Relaxed structures from a DFT study of these cases:
- a 2-atom Rh cluster on θ-TaN(0001), with a full layer of NH in the places of the next N
- a single Rh adatom on θ-TaN(0001), with a full layer of NH in the places of the next N
- a 3-atom Rh cluster on θ-TaN(0001), with a full layer of NH in the places of the next N
- a 4-atom Rh cluster on θ-TaN(0001), with a full layer of NH in the places of the next N
- a 5-atom Rh cluster on θ-TaN(0001), with a full layer of NH in the places of the next N
- a 6-atom Rh cluster on θ-TaN(0001), with a full layer of NH in the places of the next N

They can include metastable forms and reference structures, such as a clean host or a free molecule. Learned potentials proposed many of the starting structures, and made any amorphous part.

A slab (H12N48Rh6Ta48, net moment 4.3 μB), relaxed in RPBE with the first 36 atoms held:
114
Lattice="10.1499 0 0 -5.0749 8.79 0 0 0 29.4" pbc="T T F"
Ta 0 0 2
Ta 5.075 0 2
Ta 2.537 1.465 2
Ta 7.612 1.465 2
Ta 0 2.93 2
Ta 5.075 2.93 2
Ta -2.538 4.395 2
Ta 2.537 4.395 2
Ta 0 5.86 2
Ta 5.075 5.86 2
Ta -2.538 7.325 2
Ta 2.537 7.325 2
N 3.383 0 3.44
N 8.458 0 3.44
N 0.846 1.465 3.44
N 5.921 1.465 3.44
N -1.692 2.93 3.44
N 3.383 2.93 3.44
N 0.846 4.395 3.44
N 5.921 4.395 3.44
N -1.692 5.86 3.44
N 3.383 5.86 3.44
N -4.229 7.325 3.44
N 0.846 7.325 3.44
Ta 0 0 4.88
Ta 5.075 0 4.88
Ta 2.537 1.465 4.88
Ta 7.612 1.465 4.88
Ta 0 2.93 4.88
Ta 5.075 2.93 4.88
Ta -2.538 4.395 4.88
Ta 2.537 4.395 4.88
Ta 0 5.86 4.88
Ta 5.075 5.86 4.88
Ta -2.538 7.325 4.88
Ta 2.537 7.325 4.88
N 0.846 1.465 6.335
N 5.919 1.464 6.337
N -1.691 2.931 6.335
N 3.383 2.93 6.336
N 0.845 4.396 6.335
N 5.92 4.394 6.336
N -1.692 5.86 6.336
N 3.383 5.861 6.336
N -4.229 7.324 6.335
N 0.845 7.326 6.338
N -1.691 8.789 6.337
N 3.384 8.788 6.335
Ta 5.072 0.001 7.822
Ta 2.539 1.464 7.813
Ta 7.612 1.464 7.808
Ta 0.002 2.931 7.811
Ta 5.073 2.928 7.816
Ta 2.537 4.397 7.811
Ta 7.61 4.393 7.812
Ta -0.002 5.863 7.815
Ta 5.073 5.858 7.813
Ta -2.539 7.323 7.814
Ta 2.535 7.328 7.815
Ta -5.073 8.789 7.81
N 8.462 0.003 9.234
N 0.853 1.465 9.235
N -1.689 2.929 9.232
N 0.847 4.401 9.236
N -1.697 5.855 9.24
N 3.38 5.865 9.237
N 5.919 7.318 9.238
N -1.69 8.784 9.248
N 5.913 1.467 9.259
N 3.393 2.934 9.251
N 5.911 4.375 9.252
N 0.836 7.341 9.254
Ta 2.541 1.463 10.715
Ta 7.633 1.472 10.695
Ta 0.012 2.933 10.728
Ta 2.537 4.414 10.715
Ta 7.612 4.381 10.727
Ta -0.008 5.865 10.728
Ta 5.064 5.854 10.726
Ta -2.544 7.304 10.725
Ta 2.533 7.339 10.735
Ta -5.064 8.788 10.722
Ta 5.073 2.926 10.758
Ta -0.022 8.784 10.771
N 8.469 0.004 11.977
N 5.984 1.447 12.03
N 0.839 1.464 11.979
N -1.681 2.93 11.972
N 3.327 2.932 12.026
N 0.845 4.397 11.981
N 5.927 4.422 12.04
N -1.694 5.849 11.987
N 3.38 5.868 11.979
N 0.859 7.296 12.005
N 5.914 7.323 11.987
N 3.33 0.004 12.071
H 6.505 1.213 12.888
H -2.341 8.615 12.913
H 8.498 0.013 12.996
H 0.839 1.466 12.998
H 8.426 2.916 12.991
H 2.892 3.008 12.955
H 0.84 4.415 13
H 6.116 4.663 13.023
H -1.674 5.838 13.006
H 3.391 5.827 12.998
H 0.898 7.261 13.026
H 5.86 7.301 13.004
Rh 4.984 2.722 13.625
Rh 4.349 0.433 14
Rh 6.35 2.699 15.713
Rh 3.992 3.399 15.816
Rh 5.711 0.456 16.061
Rh 3.342 1.137 16.156
